Relaxed structures: In0.25Ga0.75As0.1875Sb0.8125/In0.4375Al0.5625As0.5Sb0.5 on GaSb(001)

Each layer is strained to the substrate's lattice, and an alloy is one quasirandom cell.

A superlattice of the two layers (Al13As16Ga17In18Sb32), relaxed in r2SCAN:
96
Lattice="8.6394 0 0 0 8.6394 0 0 0 36.5662" pbc="T T T"
Ga 8.614 4.331 0.715
Ga 4.327 4.424 0.715
Ga 4.215 8.527 0.778
In 0.125 8.618 0.826
Sb 2.151 4.394 2.207
Sb 6.476 4.41 2.267
As 2.276 8.531 2.321
Sb 6.39 8.552 2.28
In 2.19 2.083 3.788
Ga 2.179 6.532 3.774
In 6.467 2.149 3.908
Ga 6.48 6.498 3.869
Sb 0.026 6.51 5.348
Sb 4.311 6.493 5.357
Sb 0.048 2.123 5.575
Sb 4.284 2.132 5.582
Ga 0 4.39 6.942
Ga 4.323 4.375 6.912
Ga 0.089 8.556 7.039
Ga 4.245 8.57 7.013
Sb 2.19 4.44 8.402
As 2.184 8.504 8.408
Sb 6.447 4.359 8.475
Sb 6.467 8.612 8.487
In 2.176 2.066 9.862
Ga 2.259 6.564 9.944
Ga 6.453 2.159 9.976
Ga 6.356 6.498 10.044
Sb 0.018 6.453 11.365
As 4.28 6.536 11.439
Sb 8.582 2.219 11.507
Sb 4.365 2.132 11.572
Ga 4.301 4.481 12.856
Ga 0.013 4.395 12.966
Ga 4.271 8.502 13.006
In 0.072 8.593 13.11
Sb 2.194 4.434 14.44
Sb 6.444 4.464 14.418
As 2.292 8.516 14.514
Sb 6.374 8.531 14.606
In 2.232 2.074 15.965
Ga 2.213 6.563 16.024
In 6.429 2.235 16.089
Ga 6.451 6.438 16.15
Sb 0.041 6.433 17.558
Sb 0.052 2.236 17.689
Sb 4.298 6.493 17.667
Sb 4.283 2.152 17.814
Al 0.126 4.372 19.23
Al 4.21 4.356 19.225
Al 4.324 8.613 19.288
In 8.617 8.612 19.299
As 2.186 4.372 20.615
As 6.345 0.039 20.719
Sb 6.467 4.289 20.663
As 2.277 8.609 20.651
Al 6.407 2.05 22.132
In 2.228 2.174 22.098
In 2.275 6.487 22.211
In 6.355 6.572 22.314
Sb 8.559 2.103 23.64
Sb 0.03 6.519 23.825
Sb 4.398 2.145 23.854
As 4.278 6.523 23.941
Al 4.339 4.434 25.25
In 8.58 4.252 25.383
Al 4.248 8.556 25.376
In 0.091 0.059 25.513
As 2.317 0.059 26.914
Sb 2.282 4.23 26.873
Sb 6.321 4.356 26.995
Sb 6.365 8.598 27.005
Al 2.343 2.042 28.364
Al 6.302 2.158 28.467
In 2.213 6.544 28.456
Al 6.439 6.471 28.592
Sb 0.032 2.218 29.727
As 4.286 2.116 29.904
As 8.572 6.423 29.868
As 4.398 6.511 30.002
Al 4.249 4.296 31.175
Al 4.333 0.019 31.311
Al 0.085 4.397 31.257
In 8.603 8.592 31.371
As 2.206 4.347 32.539
Sb 6.443 4.23 32.684
As 2.28 8.62 32.671
As 6.336 0.076 32.781
In 2.202 2.201 34.094
Al 6.419 2.059 34.232
In 2.305 6.443 34.155
In 6.32 6.543 34.276
Sb 8.589 2.206 35.734
Sb 0.029 6.422 35.735
Sb 4.348 2.144 35.88
As 4.27 6.488 35.91
